GaAsSe4 (P-42c)

GaAsSe4 was derived from GaPSe4 (P-42c; itself a constructed crystal) by replacing P by As.

HSE06+D3: hybrid DFT (VASP), gave the structure
r2SCAN+D3(BJ): meta-GGA DFT (our DFT code), relaxed for itself
PET-OMat-S+D3(BJ): machine-learned potential, relaxed for itself
r2SCAN: meta-GGA DFT (GPAW), at the HSE06+D3 geometry

Computing times, on virtual CPUs of a shared AMD EPYC server
Method | k-points | One run
HSE06+D3 (VASP) | 2×2×2 | not given
r2SCAN+D3(BJ) (our DFT code) | 4×4×3 | 76 s on 1 CPU
r2SCAN (GPAW) | 4×4×3 | not given
TPSSh (VASP) | 2×2×2 | not given
PET-OMat-S+D3(BJ) | n/a | under 1 s on 1 CPU
One run is the wall time to compute the 12-atom cell from scratch, at fixed geometry with those k-points, plus any analysis of its bands, orbitals and charges, which differs between methods. Semilocal runs correct the energies, forces and stresses of HSE06+D3 (VASP) for a coarse k-mesh, and a single run's time leaves them out.

HSE06+D3 (VASP): In tests on layered crystals, this functional mostly had a layer's own lattice within 1%, but put the layers 2 to 3% too far apart. The HSE06+D3 k-mesh is coarse, which can put its gap about 0.1 eV off.

Tetragonal, P-42c (No. 112), with a = 6.250 Å, c = 9.059 Å
As 2b (1/2, 0, 1/4)
Ga 2a (0, 0, 1/4)
Se 8n (0.259, 0.199, 0.107)

Ga has 4 Se at 2.42 Å; As has 4 Se at 2.34 Å.

At 0 K, HSE06+D3 finds no imaginary vibration at the zone centre, though PET-OMat-S+D3(BJ) finds a vibration that is very soft or unstable.

Property | Method and value
Band gap (eV) | HSE06+D3 gives 2.13, r2SCAN+D3(BJ) gives 1.30, r2SCAN gives 1.51
Formation energy (eV/atom) | r2SCAN+D3(BJ) gives −0.261, PET-OMat-S+D3(BJ) gives −0.168
Volume per atom (Å³) | HSE06+D3 gives 29.49, r2SCAN+D3(BJ) gives 28.72, PET-OMat-S+D3(BJ) gives 28.32
Bulk modulus (GPa) | PET-OMat-S+D3(BJ) gives 18
Harmonic-mean electron mass (m_e) | r2SCAN+D3(BJ) gives 0.739, r2SCAN gives 0.861
Harmonic-mean hole mass (m_e) | r2SCAN+D3(BJ) gives 0.61

In HSE06+D3 the gap is direct; the valence edge is mainly Se p; the conduction edge is mainly Se p and As s. rVV10 in our DFT code disagrees on the band gap, giving 0.74 eV.